Relaxed structures from a DFT study of an O vacancy near the interface of amorphous Al2O3 on amorphous InGaZnO4

They can include metastable forms and reference structures, such as a clean host or a free molecule. Learned potentials proposed many of the starting structures, and made any amorphous part.

A periodic cell (Al52Ga20In20O157Zn20, charge +2), relaxed in r2SCAN:
269
Lattice="11 0 0 0 11 0 0 0 25.6374" pbc="T T T"
O 7.572 9.469 0.234
O 0.28 9.91 0.243
Ga 8.32 3.716 0.303
In 2.596 3.938 0.5
Zn 6.956 0.234 0.723
Zn 3.564 0.519 0.693
O 5.716 7.186 0.685
In 9.411 9.084 1.026
Ga 5.713 5.297 1.075
O 8.998 5.285 1.093
In 10.959 6.131 1.136
In 3.606 7.508 1.109
O 5.851 3.215 1.181
O 1.413 7.714 1.156
O 3.857 5.372 1.368
O 9.087 2.637 1.639
Zn 10.987 2.904 1.632
O 0.407 0.973 1.747
O 3.106 2.171 1.692
O 3.314 9.863 1.726
Zn 1.439 9.643 1.835
O 0.947 4.475 2.176
O 5.799 0.269 2.433
O 9.6 7.527 2.504
O 8.724 10.601 2.472
Ga 5.723 2.114 2.569
O 6.404 5.567 2.875
Zn 8.42 5.808 2.915
Ga 10.294 0.351 3.044
O 4.329 7.721 3.148
O 0.307 9.741 3.444
Ga 2.809 2.04 3.475
Zn 8.803 2.928 3.508
In 4.206 9.912 3.611
O 1.018 6.718 3.711
O 7.098 2.137 3.838
O 4.564 2.728 3.906
Zn 4.976 4.737 3.933
Ga 10.682 7.97 3.919
Ga 1.327 4.89 3.963
In 7.311 10.936 4.129
Zn 2.837 7.133 4.224
O 9.348 4.582 4.281
O 2.853 0.465 4.447
O 1.589 3.042 4.369
In 5.987 7.345 4.426
O 10.036 1.491 4.477
O 3.203 5.215 4.584
O 5.929 9.445 4.669
O 7.904 6.953 5.033
Zn 1.405 10.105 5.017
O 2.853 8.848 5.093
Ga 5.802 2.531 5.436
Zn 0.08 3.022 5.629
O 6.175 4.334 5.556
O 8.59 10.126 5.61
O 10.655 8.211 5.714
O 0.876 4.97 5.94
O 6.633 1.03 6.017
In 8.257 5.049 5.974
O 4.966 6.811 6.277
In 2.795 4.128 6.398
In 9.666 0.659 6.468
O 4.199 2.46 6.544
Zn 2.787 0.949 6.558
In 8.699 8.251 6.594
Zn 0.339 6.637 6.713
O 0.694 10.841 6.664
In 3.766 8.36 6.921
O 9.708 2.761 7.031
O 1.561 2.541 7.126
O 4.084 10.497 7.152
O 9.484 6.355 7.361
In 6.474 10.664 7.488
Zn 5.644 5.478 7.603
O 1.687 7.827 7.623
O 7.02 8.675 7.788
O 7.429 4.63 7.863
Ga 0.737 9.438 7.866
O 8.382 0.574 8.164
O 3.903 4.417 8.315
Ga 4.364 2.57 8.418
In 8.038 2.703 8.594
O 10.014 9.217 8.557
In 0.271 3.157 8.676
O 6.025 2.409 9.042
Zn 8.722 5.592 9.012
O 4.124 8.503 9.014
Ga 3.909 10.418 9.052
O 3.35 1.25 9.184
O 1.9 9.933 9.277
O 5.758 10.582 9.5
O 5.535 6.089 9.558
In 6.195 8.135 9.646
O 10.962 1.341 9.666
O 9.533 3.91 9.655
Zn 2.191 7.975 9.656
O 1.661 4.221 9.928
In 9.376 0.07 9.981
Zn 1.674 0.638 10.113
Ga 3.965 5.242 10.071
Ga 9.8 8.084 10.055
O 8.228 7.1 10.155
O 0.337 7.151 10.22
Zn 6.193 1.217 10.578
O 8.133 1.628 10.615
O 2.985 6.661 10.851
O 9.694 9.482 11.282
Ga 2.132 3.215 11.45
In 1.004 5.767 11.537
O 5.824 8.755 11.641
In 9.41 2.896 11.697
O 3.692 4.223 11.675
O 2.144 1.446 11.766
Zn 7.623 6.258 11.939
O 3.298 9.449 11.876
Ga 4.245 7.678 11.964
O 5.288 1.236 12.228
O 0.358 3.74 12.155
O 8.366 4.568 12.37
Zn 4.948 10.392 12.461
O 5.737 6.53 12.649
O 10.183 1.186 12.781
O 8.287 7.765 13.127
Ga 9.754 8.921 13.069
Ga 0.98 1.137 13.162
Zn 4.582 5.046 13.296
O 0.527 8.196 13.32
Ga 2.276 9.083 13.377
O 3.271 7.358 13.494
O 0.82 5.601 13.606
Ga 6.535 8.176 13.622
Ga 5.991 2.065 13.668
O 7.844 2.201 13.777
O 5.984 3.876 13.874
Al 7.866 4.071 14.012
O 6.17 9.985 14.031
O 1.485 10.656 14.027
Al 0.252 4.01 14.134
O 1.252 2.557 14.249
O 9.558 9.935 14.558
Al 0.714 6.978 14.652
In 9.291 1.044 14.786
O 9.574 3.833 14.752
O 7.537 5.558 15.019
O 3.159 9.197 15.124
O 5.368 1.409 15.322
O 4.169 5.646 15.276
Al 3.712 7.478 15.341
O 5.754 7.553 15.306
O 10.232 7.199 15.54
Al 6.182 10.832 15.594
Al 5.881 5.667 15.804
O 2.032 6.759 15.752
Al 2.007 10.365 15.768
O 3.155 3.371 15.859
O 0.766 4.26 15.993
Al 9.863 8.946 16.009
Al 1.5 2.495 16.067
Al 2.551 5.029 16.089
Al 8.679 6.465 16.07
O 7.82 0.247 16.178
O 2.309 0.967 16.318
O 10.61 1.872 16.322
Al 4.665 2.698 16.415
O 8.252 8.224 16.382
O 0.484 9.601 16.418
Al 9.865 3.531 16.627
O 5.813 4.056 16.721
O 5.558 9.725 16.808
Al 6.564 8.196 16.932
O 8.136 2.754 17.168
O 8.998 5.092 17.168
O 3.996 7.614 17.314
O 6.741 6.338 17.357
Al 7.342 4.278 17.595
Al 7.925 1.097 17.738
O 2.744 10.106 17.683
O 4.349 1.886 17.931
O 2.563 5.178 17.861
Al 4.223 9.266 17.86
O 1.573 2.554 18.053
Al 0.991 9.534 18.141
Al 2.675 1.024 18.16
Al 2.773 6.839 18.362
O 10.361 3.465 18.465
O 1.409 7.899 18.599
O 10.237 9.059 18.649
O 6.537 0.506 18.661
O 9.374 0.775 18.71
Al 10.936 1.765 18.697
Al 1.217 4.273 18.672
O 6.782 8.463 18.717
O 0.92 0.186 18.849
O 0.164 5.696 18.926
Al 7.248 6.747 19.14
Al 9.498 4.991 19.22
O 7.516 4.67 19.316
O 8.983 6.776 19.326
Al 10.726 7.393 19.311
Al 5.161 1.474 19.482
O 4.585 9.312 19.642
Al 9.504 10.289 19.679
Al 6.418 9.934 19.795
O 3.375 0.852 19.895
O 3.504 6.703 19.969
O 5.997 6.347 20.342
O 1.94 4.204 20.364
O 0.485 1.9 20.47
O 6.01 2.769 20.474
O 8.018 10.165 20.53
Al 1.01 0.177 20.745
Al 6.194 4.587 20.786
Al 4.889 7.727 20.752
O 5.599 0.314 20.895
O 2.092 9.731 20.865
O 9.805 4.662 20.956
O 0.125 7.443 21.041
Al 3.793 10.435 20.966
Al 2.995 5.447 21.088
O 10.464 10.382 21.111
Al 1.346 2.975 21.503
O 6.242 8.739 21.473
O 4.425 4.554 21.668
Al 6.621 1.627 21.828
Al 0.09 5.746 21.833
Al 1.693 8.143 21.786
O 3.65 8.224 22.019
O 1.864 6.255 22.176
Al 7.621 9.592 22.153
O 8.284 2.314 22.259
O 7.216 4.828 22.311
Al 8.892 4.156 22.396
O 2.732 2.427 22.522
O 1.034 0.452 22.561
O 0.485 3.959 22.652
O 3.902 10.907 22.784
Al 4.178 3.344 22.934
Al 10.636 10.223 22.889
O 7.029 0.085 23.037
O 9.091 9.055 23.011
O 9.819 5.898 23.116
O 5.633 2.353 23.156
Al 2.506 0.828 23.329
O 0.802 8.841 23.291
Al 6.608 5.738 23.714
O 5.056 6.432 23.652
Al 4.173 7.902 23.651
Al 9.309 7.432 23.765
Al 5.385 10.82 23.766
Al 8.707 1.681 23.875
O 10.022 0.518 24.207
O 9.338 3.506 24.216
O 7.613 7.138 24.217
Al 0.12 3.933 24.336
O 5.388 9.113 24.265
O 4.083 3.455 24.707
O 2.87 8.065 24.808
O 2.169 0.518 24.995
Al 5.736 2.626 25.037
Al 1.076 8.387 25.02
O 6.714 4.59 25.112
O 7.524 1.935 25.206
O 1.028 5.147 25.215
O 10.297 7.648 25.237
Al 6.574 8.196 25.204
O 5.225 0.784 25.278
O 0.62 2.582 25.363
Al 0.456 0.747 25.5

A periodic cell (Al52Ga20In20O157Zn20), relaxed in r2SCAN:
269
Lattice="11 0 0 0 11 0 0 0 25.6374" pbc="T T T"
O 7.565 9.493 0.224
Ga 8.283 3.765 0.32
O 0.278 9.93 0.251
In 2.557 3.965 0.482
Zn 6.94 0.266 0.699
Zn 3.538 0.561 0.674
O 5.687 7.205 0.663
Ga 5.68 5.313 1.067
O 8.939 5.352 1.091
In 3.554 7.519 1.094
O 1.374 7.729 1.142
In 9.402 9.11 1.061
O 5.848 3.234 1.185
In 10.921 6.161 1.168
O 3.826 5.391 1.314
O 3.069 2.231 1.628
O 9.064 2.682 1.62
O 3.328 9.825 1.57
Zn 10.972 2.911 1.652
O 0.385 0.986 1.75
Zn 1.453 9.649 1.871
O 0.89 4.506 2.2
O 5.813 0.321 2.357
O 9.643 7.564 2.54
O 8.775 10.617 2.474
Ga 5.794 2.148 2.607
O 6.36 5.577 2.851
Zn 8.42 5.84 2.956
Ga 10.354 0.306 3.104
O 4.226 7.724 3.111
Ga 2.824 2.054 3.421
Zn 8.842 2.887 3.523
O 0.403 9.753 3.537
In 4.254 9.91 3.462
O 1.044 6.766 3.771
O 7.144 2.108 3.877
O 4.568 2.701 3.914
Zn 4.922 4.726 3.946
Ga 1.3 4.913 3.989
Ga 10.71 8.017 3.999
O 2.875 0.376 4.093
In 7.338 10.947 4.165
O 9.31 4.577 4.251
In 5.996 7.342 4.257
O 1.629 3.035 4.364
Zn 2.848 7.183 4.382
O 5.994 9.405 4.438
O 10.084 1.471 4.504
O 3.16 5.233 4.576
O 7.887 6.917 4.97
Zn 1.612 10.309 5.105
O 2.97 8.931 5.203
Ga 5.695 2.48 5.542
O 6.118 4.3 5.486
O 8.723 10.068 5.472
Zn 0.117 2.893 5.648
O 10.566 8.1 5.799
O 0.771 4.876 5.911
In 8.207 5.003 5.943
O 6.448 0.878 5.978
O 5.053 6.942 6.118
In 2.743 4.054 6.374
In 9.732 0.513 6.523
In 8.571 8.249 6.582
O 4.208 2.469 6.736
Zn 0.164 6.498 6.723
O 0.707 10.685 6.754
O 9.707 2.606 7.039
In 3.914 8.424 6.978
O 1.492 2.471 7.174
Zn 5.607 5.511 7.351
O 9.272 6.306 7.404
Zn 2.875 1.092 7.453
O 1.706 7.633 7.591
O 7.34 4.355 7.735
O 4.021 10.496 7.696
O 6.948 8.866 7.801
In 6.21 10.888 7.778
Ga 0.794 9.245 7.913
O 3.875 4.779 7.95
O 8.344 0.397 8.151
In 8.055 2.533 8.533
In 0.154 3.066 8.734
Ga 4.542 3.091 8.657
O 10.099 9.021 8.662
O 6.041 1.923 8.768
Zn 8.336 5.51 9.034
O 4.199 8.133 9.053
O 6.083 6.08 9.289
O 1.905 9.811 9.347
O 3.357 1.785 9.418
Zn 2.305 7.078 9.352
O 10.835 1.144 9.514
O 9.349 3.81 9.649
In 6.378 8.107 9.674
Ga 3.778 9.848 9.653
O 1.585 3.951 9.92
O 5.632 10.308 9.957
In 9.307 10.857 9.97
Zn 1.473 0.452 10.12
Ga 10.056 7.851 10.158
O 8.365 7.074 10.279
Ga 4.867 5.055 10.357
O 0.535 6.827 10.35
Zn 6.105 1.217 10.597
O 8.055 1.431 10.636
O 3.292 6.267 10.75
Ga 2.774 2.837 10.897
O 9.829 9.345 11.311
In 1.286 5.248 11.603
O 2.033 1.328 11.655
In 9.21 2.813 11.703
O 3.449 9.405 11.653
Ga 4.302 7.358 11.925
O 5.507 5.832 12.037
Zn 7.604 6.238 11.991
O 5.914 8.403 11.99
O 5.197 1.215 12.255
O 10.932 3.717 12.277
O 3.004 4.016 12.274
O 8.105 4.466 12.394
Zn 5.119 10.282 12.36
O 10.104 1.055 12.795
Ga 0.92 1.228 13.068
Ga 9.84 8.916 13.105
O 8.348 7.715 13.23
Ga 2.347 9.12 13.231
Zn 4.361 4.729 13.375
O 3.296 7.421 13.429
O 0.598 8.236 13.36
Ga 5.945 1.985 13.71
O 0.857 5.528 13.685
O 7.793 2.145 13.813
Ga 6.73 8.389 13.779
O 1.566 10.706 13.882
O 5.884 3.784 14.053
Al 0.091 3.982 14.06
Al 7.764 4.015 14.061
O 6.307 10.159 14.053
O 1.024 2.505 14.331
Al 0.727 6.968 14.609
O 9.527 9.894 14.607
In 9.316 1.023 14.801
O 9.465 3.837 14.837
O 7.473 5.553 15.018
O 3.196 9.244 15.05
O 4.136 5.681 15.246
O 5.759 7.582 15.216
Al 3.695 7.514 15.284
O 5.323 1.402 15.389
O 10.254 7.192 15.542
Al 2.002 10.406 15.629
O 2.029 6.809 15.742
Al 6.211 10.893 15.667
O 3.093 3.395 15.815
Al 5.829 5.662 15.796
Al 8.693 6.445 15.991
Al 1.429 2.51 16.08
O 0.687 4.256 16.101
Al 2.471 5.053 16.052
Al 9.878 8.925 16.064
O 7.846 0.277 16.232
O 2.257 0.977 16.295
O 8.23 8.184 16.348
O 0.522 9.619 16.35
Al 4.61 2.739 16.404
O 10.542 1.864 16.457
Al 9.833 3.567 16.66
O 5.743 4.089 16.767
O 5.57 9.713 16.788
Al 6.551 8.178 16.933
O 8.076 2.802 17.226
O 8.941 5.138 17.183
O 3.995 7.645 17.277
O 6.641 6.357 17.367
Al 7.283 4.327 17.611
O 2.764 10.144 17.68
Al 7.906 1.145 17.773
O 2.546 5.206 17.831
Al 4.225 9.288 17.84
O 4.303 1.924 17.925
O 1.554 2.568 18.05
Al 2.648 1.036 18.137
Al 1.016 9.569 18.068
Al 2.759 6.868 18.317
O 10.326 3.501 18.491
O 10.201 9.083 18.528
O 6.492 0.524 18.642
Al 10.898 1.78 18.634
Al 1.17 4.302 18.61
O 1.396 7.937 18.561
O 9.335 0.802 18.748
O 6.773 8.484 18.709
O 0.891 0.194 18.814
O 0.129 5.74 18.871
Al 7.218 6.767 19.145
Al 9.471 5.036 19.209
O 7.48 4.729 19.328
O 8.957 6.823 19.333
Al 10.71 7.428 19.266
Al 5.124 1.503 19.469
O 4.569 9.332 19.627
Al 9.487 10.284 19.642
Al 6.395 9.955 19.786
O 3.344 0.876 19.884
O 3.472 6.733 19.938
O 1.879 4.242 20.329
O 5.961 6.38 20.348
O 0.456 1.909 20.436
O 5.993 2.794 20.453
O 8.003 10.17 20.509
Al 0.986 0.193 20.708
Al 4.854 7.753 20.744
Al 6.159 4.616 20.784
O 2.076 9.752 20.846
O 5.574 0.342 20.877
O 9.78 4.704 20.943
Al 3.769 10.463 20.948
Al 2.953 5.47 21.048
O 0.116 7.474 20.996
O 10.457 10.357 21.07
Al 1.297 3.002 21.468
O 6.211 8.77 21.457
O 4.382 4.57 21.629
Al 6.597 1.654 21.822
Al 0.061 5.784 21.814
Al 1.669 8.172 21.773
O 3.622 8.242 22.008
Al 7.592 9.617 22.138
O 1.834 6.277 22.152
O 8.265 2.34 22.252
O 7.191 4.856 22.3
Al 8.872 4.192 22.388
O 1.002 0.47 22.524
O 2.693 2.459 22.491
O 0.443 3.976 22.641
O 3.868 10.935 22.761
Al 4.143 3.372 22.914
Al 10.612 10.246 22.865
O 6.983 0.102 23.01
O 9.063 9.084 22.991
O 5.609 2.399 23.129
O 9.79 5.948 23.091
Al 2.467 0.859 23.302
O 0.768 8.861 23.277
O 5.024 6.437 23.606
Al 4.141 7.907 23.642
Al 6.579 5.763 23.706
Al 9.277 7.469 23.768
Al 5.347 10.833 23.751
Al 8.704 1.731 23.878
O 10.002 0.542 24.186
O 9.306 3.552 24.206
O 7.577 7.17 24.199
Al 0.09 3.95 24.334
O 5.356 9.125 24.25
O 4.055 3.484 24.683
O 2.821 8.044 24.771
O 2.137 0.557 24.964
Al 5.708 2.651 25.027
Al 1.041 8.409 25.022
O 6.681 4.611 25.095
O 5.192 0.818 25.235
O 7.5 1.961 25.185
O 0.979 5.168 25.219
O 10.259 7.682 25.234
Al 6.553 8.23 25.207
O 0.572 2.597 25.358
Al 0.435 0.76 25.514

A periodic cell (Al52Ga20In20O157Zn20, charge +1, net moment 1 μB), relaxed in r2SCAN:
269
Lattice="11 0 0 0 11 0 0 0 25.6374" pbc="T T T"
O 7.564 9.475 0.216
O 0.273 9.915 0.233
Ga 8.303 3.731 0.314
In 2.57 3.936 0.514
Zn 6.981 0.249 0.736
Zn 3.56 0.534 0.7
O 5.69 7.189 0.682
In 9.399 9.083 1.037
Ga 5.692 5.297 1.079
O 8.961 5.315 1.08
In 3.566 7.496 1.126
O 5.846 3.224 1.176
In 10.935 6.135 1.154
O 1.383 7.717 1.156
O 3.838 5.366 1.362
O 9.081 2.662 1.641
O 0.389 0.966 1.747
O 3.076 2.176 1.694
Zn 10.987 2.901 1.666
O 3.293 9.874 1.714
Zn 1.419 9.638 1.844
O 0.928 4.494 2.188
O 5.804 0.285 2.408
O 8.713 10.623 2.424
O 9.597 7.527 2.519
Ga 5.741 2.123 2.569
O 6.371 5.564 2.878
Zn 8.401 5.808 2.921
Ga 10.284 0.33 3.054
O 4.25 7.706 3.147
Ga 2.805 2.039 3.487
Zn 8.824 2.912 3.532
O 0.3 9.723 3.463
In 4.192 9.9 3.595
O 1.019 6.723 3.764
O 7.102 2.146 3.853
O 4.56 2.724 3.888
Zn 4.931 4.732 3.954
Ga 1.305 4.88 3.997
Ga 10.656 7.955 3.966
In 7.301 10.917 4.131
O 1.539 3.015 4.333
O 9.324 4.598 4.267
Zn 2.834 7.127 4.344
In 5.97 7.333 4.372
O 2.857 0.455 4.455
O 10.036 1.478 4.472
O 3.167 5.189 4.635
O 5.928 9.412 4.59
O 7.879 6.951 5.04
Zn 1.423 10.073 5.02
O 2.908 8.87 5.177
Ga 5.795 2.499 5.423
O 8.693 10.062 5.458
O 6.133 4.322 5.563
Zn 0.129 2.951 5.679
O 10.63 8.165 5.767
O 6.531 0.926 5.964
O 0.841 4.917 5.973
In 8.246 5.053 5.97
O 4.947 6.825 6.215
In 9.695 0.554 6.443
O 4.168 2.43 6.511
In 2.784 4.163 6.514
Zn 2.76 0.921 6.553
In 8.627 8.271 6.614
Zn 0.26 6.572 6.748
O 0.731 10.774 6.691
In 3.836 8.373 6.999
O 9.759 2.621 7.05
O 1.594 2.492 7.165
Zn 5.634 5.408 7.449
O 9.389 6.342 7.398
O 4.014 10.553 7.417
O 1.705 7.739 7.622
In 6.312 10.825 7.67
O 7.425 4.469 7.825
O 6.96 8.815 7.803
Ga 0.747 9.345 7.865
O 8.362 0.457 8.115
Ga 4.416 2.555 8.354
O 4.023 4.382 8.372
In 8.083 2.591 8.532
O 10.035 9.084 8.573
In 0.241 2.942 8.745
O 6.074 1.958 8.752
Zn 8.613 5.503 9.032
O 4.113 8.386 9.114
O 5.776 6.134 9.302
O 1.889 9.798 9.349
Ga 3.798 10.29 9.315
O 3.439 1.429 9.49
O 10.882 1.074 9.588
Zn 2.175 7.657 9.591
O 9.48 3.799 9.651
In 6.252 8.155 9.676
O 5.652 10.426 9.779
In 9.246 10.899 9.946
O 1.647 3.817 10.03
Ga 9.895 7.919 10.064
O 0.376 6.899 10.241
O 8.247 7.067 10.192
Ga 4.494 5.303 10.315
Zn 1.374 0.264 10.385
Zn 6.132 1.199 10.598
O 8.055 1.513 10.602
O 3.026 6.432 10.841
Ga 2.86 2.652 10.852
O 9.789 9.371 11.263
In 1.066 5.328 11.433
O 4.067 3.871 11.462
In 9.195 2.844 11.738
O 2.075 1.299 11.771
O 3.334 9.448 11.799
Zn 7.491 6.268 11.93
O 5.413 6.08 11.979
Ga 4.184 7.592 11.95
O 5.856 8.588 11.955
O 5.211 1.239 12.254
O 10.893 3.812 12.28
O 8.055 4.514 12.351
Zn 4.978 10.36 12.452
O 10.119 1.11 12.798
Ga 9.802 8.876 13.048
Ga 0.913 1.222 13.165
O 8.277 7.738 13.152
Zn 4.554 4.878 13.262
O 0.573 8.217 13.298
Ga 2.291 9.153 13.341
O 3.265 7.436 13.501
O 1.059 5.507 13.587
Ga 5.964 2.013 13.708
Ga 6.684 8.45 13.741
O 7.819 2.192 13.788
O 5.904 3.809 14.035
Al 7.778 4.07 14.04
O 1.467 10.704 14.006
Al 0.149 4.043 14.071
O 6.277 10.212 14.078
O 1.161 2.605 14.266
Al 0.79 6.937 14.53
O 9.515 9.884 14.536
In 9.285 1.006 14.79
O 9.488 3.941 14.792
O 7.46 5.585 15.008
O 3.184 9.275 15.104
O 4.159 5.696 15.226
O 5.773 7.628 15.221
Al 3.698 7.535 15.314
O 5.344 1.446 15.396
O 10.267 7.161 15.405
O 2.023 6.819 15.745
Al 1.991 10.408 15.739
Al 6.197 10.922 15.696
O 3.111 3.417 15.836
Al 5.837 5.707 15.826
O 0.701 4.295 16.032
Al 2.497 5.074 16.047
Al 8.727 6.431 15.95
Al 9.903 8.896 15.954
Al 1.443 2.541 16.059
O 7.851 0.276 16.235
O 2.255 1.009 16.316
O 10.552 1.906 16.326
Al 4.625 2.768 16.424
O 8.292 8.171 16.353
O 0.478 9.613 16.402
Al 9.837 3.582 16.627
O 5.759 4.118 16.774
O 5.575 9.729 16.813
Al 6.604 8.214 16.938
O 8.094 2.808 17.189
O 8.952 5.151 17.167
O 3.985 7.65 17.281
O 6.646 6.394 17.376
Al 7.306 4.332 17.608
O 2.74 10.145 17.671
Al 7.929 1.159 17.773
O 2.546 5.216 17.83
Al 4.215 9.293 17.844
O 4.308 1.939 17.936
O 1.541 2.592 18.053
Al 0.98 9.568 18.13
Al 2.645 1.061 18.153
Al 2.761 6.873 18.335
O 10.326 3.505 18.47
O 6.512 0.549 18.645
Al 1.191 4.319 18.638
O 1.401 7.935 18.589
O 9.363 0.826 18.749
Al 10.919 1.81 18.712
O 6.819 8.514 18.715
O 10.232 9.095 18.657
O 0.907 0.22 18.843
O 0.139 5.74 18.899
Al 7.234 6.786 19.147
Al 9.479 5.034 19.227
O 7.498 4.722 19.323
Al 10.713 7.43 19.313
O 8.968 6.813 19.357
Al 5.136 1.515 19.477
O 4.579 9.337 19.627
Al 9.495 10.32 19.687
Al 6.41 9.97 19.793
O 3.351 0.882 19.891
O 3.49 6.734 19.948
O 1.912 4.244 20.343
O 5.98 6.386 20.348
O 0.475 1.927 20.477
O 6.001 2.8 20.466
O 8.005 10.217 20.537
Al 1.006 0.202 20.745
Al 6.176 4.621 20.787
Al 4.87 7.759 20.751
O 5.579 0.348 20.88
O 2.088 9.754 20.859
O 9.803 4.682 20.955
O 0.125 7.464 21.037
Al 3.784 10.47 20.958
Al 2.979 5.478 21.068
O 10.461 10.402 21.114
Al 1.337 3.014 21.494
O 6.228 8.777 21.458
O 4.404 4.578 21.651
Al 6.605 1.654 21.83
Al 0.083 5.771 21.838
Al 1.685 8.168 21.787
O 3.638 8.239 22.021
O 1.858 6.278 22.172
Al 7.606 9.622 22.153
O 8.272 2.336 22.257
O 7.203 4.854 22.305
Al 8.882 4.187 22.397
O 2.722 2.455 22.509
O 1.032 0.469 22.559
O 0.481 3.988 22.657
O 3.893 10.933 22.777
Al 4.162 3.379 22.935
Al 10.63 10.245 22.893
O 6.997 0.104 23.028
O 9.076 9.075 23.004
O 5.623 2.396 23.147
O 9.795 5.927 23.102
Al 2.5 0.858 23.329
O 0.791 8.858 23.289
O 5.034 6.432 23.635
Al 6.59 5.75 23.715
Al 4.15 7.901 23.657
Al 9.284 7.454 23.767
Al 5.367 10.824 23.774
Al 8.709 1.714 23.876
O 10.015 0.538 24.198
O 9.331 3.53 24.209
O 7.587 7.155 24.21
Al 0.113 3.941 24.343
O 5.365 9.116 24.262
O 4.061 3.467 24.707
O 2.847 8.057 24.809
O 2.164 0.54 24.991
Al 5.723 2.639 25.033
Al 1.054 8.391 25.023
O 6.695 4.597 25.102
O 7.519 1.951 25.199
O 1.008 5.16 25.221
O 10.276 7.659 25.232
Al 6.553 8.207 25.212
O 5.215 0.802 25.268
O 0.605 2.59 25.37
Al 0.451 0.753 25.511
